Relaxed surfaces of Ca5Ta4O15 (P-3c1)

Miller indices refer to the conventional cell with roughly a = 5.5 Å, c = 23.5 Å. A slab's termination, or an adsorbate's site, needn't be the most stable one. Unless it was free, the lattice is the bulk crystal's, which may come from another functional.

A (0001) slab (10 Ca, 30 O and 8 Ta atoms), relaxed in r2SCAN with the first 28 atoms held:
48
Lattice="5.4838 0 0 -2.7419 4.7491 0 0 0 37.4024" pbc="T T F"
Ca 0 0 12.891
O 2.742 0 12.891
O -1.371 2.375 12.891
O 1.371 2.375 12.891
Ta 2.742 1.583 14.112
O 3.984 0.463 15.112
O 1.151 1.067 15.112
O 3.091 3.219 15.112
Ca 0 3.166 15.608
Ta 0 0 16.537
O -0.524 1.605 17.372
O 1.614 3.493 17.372
O -1.09 4.4 17.372
Ca 2.742 1.583 18.272
Ca 0 3.166 19.13
O 1.652 0.349 20.03
O 4.356 1.256 20.03
O 2.218 3.144 20.03
Ta 0 0 20.865
Ca 2.742 1.583 21.794
O 0.349 1.531 22.29
O -1.591 3.682 22.29
O 1.242 4.286 22.29
Ta 0 3.166 23.291
Ca 0 0 24.511
O 2.742 0 24.511
O -1.371 2.375 24.511
O 1.371 2.375 24.511
Ca 0 3.166 8.16
O 3.854 0.314 8.367
O 1.087 1.254 8.367
O 3.285 3.181 8.367
Ta 0 0 9.204
Ca 2.742 1.583 9.985
O -0.378 1.567 10.62
O 1.574 3.638 10.62
O -1.195 4.293 10.62
Ta 0 3.166 11.679
Ta 2.742 1.583 25.724
O 1.546 0.456 26.782
O 4.316 1.111 26.782
O 2.363 3.182 26.782
Ca 0 3.166 27.417
Ta 0 0 28.199
O 0.543 1.568 29.035
O -1.655 3.495 29.035
O 1.112 4.435 29.035
Ca 2.742 1.583 29.242

A (01-12) slab (30 Ca, 90 O and 24 Ta atoms), relaxed in r2SCAN with the first 48 atoms held:
144
Lattice="5.4838 0 0 0 25.106 0 0 0 27.7709" pbc="T T F"
Ca 0 0 11.906
O 2.742 0 11.906
O 0 12.553 11.906
Ca 2.742 12.553 11.906
Ca 2.742 3.114 12.344
Ca 0 15.667 12.344
O 1.614 7.93 12.438
O 1.128 20.483 12.438
O 0.349 2.635 12.483
O 2.393 15.188 12.483
Ca 0 6.179 12.801
Ca 2.742 18.732 12.801
O 2.218 5.337 13.121
O 0.524 17.89 13.121
O 1.242 10.672 13.175
O 1.5 23.225 13.175
O 4.394 8.273 13.279
Ta 2.742 9.178 13.285
O 3.832 20.826 13.279
Ta 0 21.731 13.285
O 3.893 10.901 13.734
O 4.333 23.454 13.734
Ta 0 12.022 13.833
Ta 2.742 24.575 13.833
O 1.371 0.898 14.104
O 4.113 0.898 14.104
O 1.371 13.451 14.104
O 4.113 13.451 14.104
Ta 0 2.328 14.375
Ta 2.742 14.881 14.375
O 3.893 3.449 14.474
O 4.333 16.002 14.474
Ta 2.742 5.172 14.923
O 4.394 6.076 14.93
Ta 0 17.725 14.923
O 3.832 18.629 14.93
O 1.242 3.677 15.033
O 1.5 16.23 15.033
O 2.218 9.012 15.087
O 0.524 21.565 15.087
Ca 0 8.171 15.407
Ca 2.742 20.724 15.407
O 0.349 11.715 15.726
O 2.393 24.268 15.726
O 1.614 6.42 15.77
O 1.128 18.973 15.77
Ca 2.742 11.236 15.865
Ca 0 23.789 15.865
O 2.583 11.251 7.637
O 0.159 23.804 7.637
Ca 0.268 10.843 7.745
Ca 2.474 23.396 7.745
O 4.589 6.383 7.936
O 3.636 18.936 7.936
O 2.838 0.574 8.076
O 5.388 13.127 8.076
Ca 5.242 0.882 8.222
Ca 2.984 13.435 8.222
O 5.075 3.283 8.619
Ca 3.212 4.702 8.647
O 3.151 15.836 8.619
Ca 5.014 17.255 8.647
O 1.453 8.989 8.688
O 1.289 21.542 8.688
O 4.386 9.264 8.794
O 3.84 21.817 8.794
Ta 0.18 7.427 8.967
Ta 2.562 19.98 8.967
O 1.725 6.4 9.144
O 1.016 18.953 9.144
Ta 2.826 10.252 9.286
Ta 5.4 22.805 9.286
O 1.038 11.278 9.899
O 3.79 11.953 9.852
O 1.704 23.831 9.899
O 4.436 24.506 9.852
Ta 2.703 0.48 9.991
Ta 0.039 13.033 9.991
O 0.997 1.405 10.155
O 1.745 13.958 10.155
Ta 0.05 3.276 10.439
Ta 2.692 15.829 10.439
O 1.726 4.09 10.484
O 1.015 16.643 10.484
O 3.844 1.945 10.579
O 4.382 14.498 10.579
O 4.993 7.336 10.698
O 3.233 19.889 10.698
O 4.401 4.658 11.118
Ca 2.806 6.488 11.13
O 3.824 17.211 11.118
Ca 5.419 19.041 11.13
O 3.071 9.838 11.242
O 5.155 22.391 11.242
Ca 5.467 9.592 11.445
Ca 2.759 22.145 11.445
Ca 2.936 1.722 16.256
Ca 5.289 14.275 16.256
O 5.366 2.06 16.412
O 2.86 14.613 16.412
Ca 5.469 4.844 16.644
Ca 2.756 17.397 16.644
O 3.09 4.272 16.909
O 5.135 16.825 16.909
O 4.401 9.781 16.982
O 3.825 22.334 16.982
O 4.697 6.996 17.356
O 3.528 19.549 17.356
Ca 2.575 8.052 17.485
O 3.89 12.498 17.524
Ca 0.167 20.605 17.485
O 4.336 25.051 17.524
O 1.728 10.259 17.716
Ta 0.039 11.108 17.685
O 1.014 22.812 17.716
Ta 2.703 23.661 17.685
O 1.734 0.445 17.864
O 1.008 12.998 17.864
Ta 0.034 1.343 18.372
Ta 2.707 13.896 18.372
O 1.143 5.307 18.623
O 1.599 17.86 18.623
Ta 2.638 4.194 18.733
Ta 0.103 16.747 18.733
O 3.983 2.512 18.78
O 4.243 15.065 18.78
O 1.416 2.683 19.159
Ta 5.06 6.99 19.161
O 1.326 15.236 19.159
Ta 3.165 19.543 19.161
O 1.113 7.929 19.333
O 1.629 20.482 19.333
O 5.199 11.164 19.547
O 3.027 23.717 19.547
O 3.886 5.284 19.63
O 3.827 8.283 19.586
Ca 2.991 10.457 19.62
O 4.34 17.837 19.63
O 4.399 20.836 19.586
Ca 5.234 23.01 19.62
Ca 2.819 0.849 19.874
Ca 5.406 13.402 19.874
O 5.371 0.34 19.959
O 2.855 12.893 19.959

A (10-16) slab (40 Ca, 120 O and 32 Ta atoms), relaxed in r2SCAN with the first 80 atoms held:
192
Lattice="5.4838 0 0 0 36.77 0 0 0 27.0264" pbc="T T F"
O 1.652 4.782 11.321
O 1.09 23.167 11.321
O 2.218 0.396 11.469
O 0.524 18.781 11.469
O 5.135 14.922 11.699
O 3.091 33.307 11.699
Ca 2.742 2.716 11.844
Ta 0 17.009 11.836
Ca 0 21.101 11.844
Ta 2.742 35.394 11.836
Ca 2.742 6.854 11.908
Ca 0 25.239 11.908
O 0 11.025 12.012
Ca 2.742 11.025 12.012
Ta 0 13.023 11.958
Ca 0 29.41 12.012
O 2.742 29.41 12.012
Ta 2.742 31.408 11.958
Ta 0 9.026 12.067
Ca 2.742 15.195 12.117
Ta 2.742 27.411 12.067
Ca 0 33.58 12.117
Ca 0 0.948 12.18
Ta 0 5.04 12.189
Ca 2.742 19.333 12.18
Ta 2.742 23.425 12.189
O 0.349 7.127 12.326
O 2.393 25.512 12.326
O 4.96 3.268 12.556
O 3.266 21.653 12.556
O 3.832 17.267 12.704
O 4.394 35.652 12.704
O 1.591 13.255 13.059
O 1.151 31.64 13.059
O 1.128 16.563 13.277
O 1.614 34.948 13.277
O 4.242 12.787 13.441
O 3.984 31.172 13.441
O 1.371 9.184 13.513
O 4.113 9.184 13.513
O 1.371 27.569 13.513
O 4.113 27.569 13.513
O 3.984 5.582 13.586
O 4.242 23.967 13.586
O 1.614 1.806 13.749
O 1.128 20.191 13.749
O 1.151 5.113 13.968
O 1.591 23.498 13.968
O 4.394 1.102 14.323
O 3.832 19.487 14.323
O 3.266 15.1 14.47
O 4.96 33.485 14.47
O 2.393 11.242 14.701
O 0.349 29.627 14.701
Ta 2.742 13.329 14.838
Ca 2.742 17.421 14.846
Ta 0 31.714 14.838
Ca 0 35.806 14.846
Ca 0 3.173 14.909
Ca 2.742 21.558 14.909
Ca 0 7.344 15.014
O 2.742 7.344 15.014
Ta 2.742 9.343 14.959
O 0 25.729 15.014
Ca 2.742 25.729 15.014
Ta 0 27.728 14.959
Ta 2.742 5.346 15.069
Ca 0 11.515 15.119
Ta 0 23.731 15.069
Ca 2.742 29.9 15.119
Ta 2.742 1.36 15.19
Ca 0 15.652 15.182
Ta 0 19.745 15.19
Ca 2.742 34.037 15.182
O 3.091 3.446 15.327
O 5.135 21.831 15.327
O 0.524 17.973 15.558
O 2.218 36.358 15.558
O 1.09 13.586 15.705
O 1.652 31.971 15.705
O 1.454 8.967 7.732
O 1.263 27.306 7.736
O 1.232 31.205 7.742
O 1.491 12.934 7.771
O 4.405 16.957 7.784
Ca 0.282 10.898 7.947
Ca 2.448 29.219 7.905
O 4.422 3.487 7.993
O 3.577 21.814 7.969
O 1.587 35.224 8.023
O 4.33 12.61 8.12
O 3.877 30.922 8.098
O 4.328 9.023 8.219
O 3.881 27.357 8.214
O 5.049 0.31 8.255
O 2.281 18.711 8.312
Ca 2.651 32.768 8.678
Ta 5.29 2.129 8.826
Ca 0.04 14.437 8.807
O 5.087 33.262 8.809
Ta 2.967 16.773 8.908
Ta 2.68 20.526 8.882
Ta 0.029 35.06 9.015
Ca 2.683 0.273 9.056
Ta 2.688 8.88 9.06
Ta 2.773 12.737 9.103
O 3.041 14.898 9.091
Ca 0.066 18.57 9.13
Ta 0.03 27.234 9.068
Ta 5.43 31.07 9.082
O 1.598 2.471 9.237
Ca 2.82 4.723 9.226
Ca 5.313 23.1 9.207
O 2.396 6.928 9.296
Ca 0.016 7.419 9.3
O 0.326 25.288 9.316
Ca 2.694 25.777 9.314
O 2.486 10.862 9.474
O 0.99 21.03 9.461
O 0.229 29.213 9.49
O 1.125 16.647 10.015
O 3.763 35.394 9.991
O 3.94 17.34 10.327
O 3.804 20.19 10.295
O 4.335 1.895 10.373
O 1.123 13.137 10.386
O 1.587 31.57 10.366
O 4.451 5.441 10.644
O 1.268 8.937 10.633
O 3.755 23.825 10.636
O 1.47 27.309 10.634
O 0.972 35.015 10.603
O 3.989 8.636 10.887
O 3.757 12.864 10.887
O 4.233 27.01 10.888
O 4.454 31.245 10.859
O 4.233 9.743 16.139
O 3.757 23.89 16.139
O 3.989 28.117 16.14
O 4.454 5.509 16.167
O 0.972 1.739 16.423
O 1.47 9.445 16.392
O 3.755 12.929 16.391
O 1.268 27.817 16.393
O 4.451 31.312 16.383
O 1.123 23.616 16.64
O 1.587 5.184 16.66
O 3.804 16.563 16.731
O 3.94 19.414 16.699
O 4.335 34.859 16.654
O 3.763 1.359 17.035
O 1.125 20.107 17.012
O 0.229 7.541 17.536
O 0.99 15.724 17.565
O 2.486 25.892 17.553
Ca 2.694 10.977 17.713
O 0.326 11.465 17.711
Ca 0.016 29.334 17.726
O 2.396 29.826 17.73
Ca 5.313 13.653 17.819
Ca 2.82 32.031 17.801
O 1.598 34.282 17.789
Ta 5.43 5.683 17.944
Ca 0.066 18.183 17.896
O 3.041 21.855 17.935
Ta 2.773 24.017 17.924
Ta 0.029 1.694 18.011
Ta 0.03 9.52 17.959
Ta 2.688 27.874 17.966
Ca 2.683 36.48 17.971
Ta 2.68 16.228 18.144
Ta 2.967 19.981 18.119
O 5.087 3.492 18.217
Ca 0.04 22.317 18.22
Ta 5.29 34.625 18.2
Ca 2.651 3.986 18.348
O 2.281 18.043 18.715
O 3.881 9.396 18.813
O 4.328 27.731 18.807
O 5.049 36.444 18.772
O 3.877 5.832 18.928
O 4.33 24.144 18.907
O 1.587 1.53 19.003
O 4.422 33.267 19.033
Ca 2.448 7.535 19.122
O 3.577 14.94 19.057
Ca 0.282 25.856 19.08
O 4.405 19.797 19.242
O 1.232 5.549 19.284
O 1.263 9.448 19.291
O 1.491 23.819 19.256
O 1.454 27.786 19.294
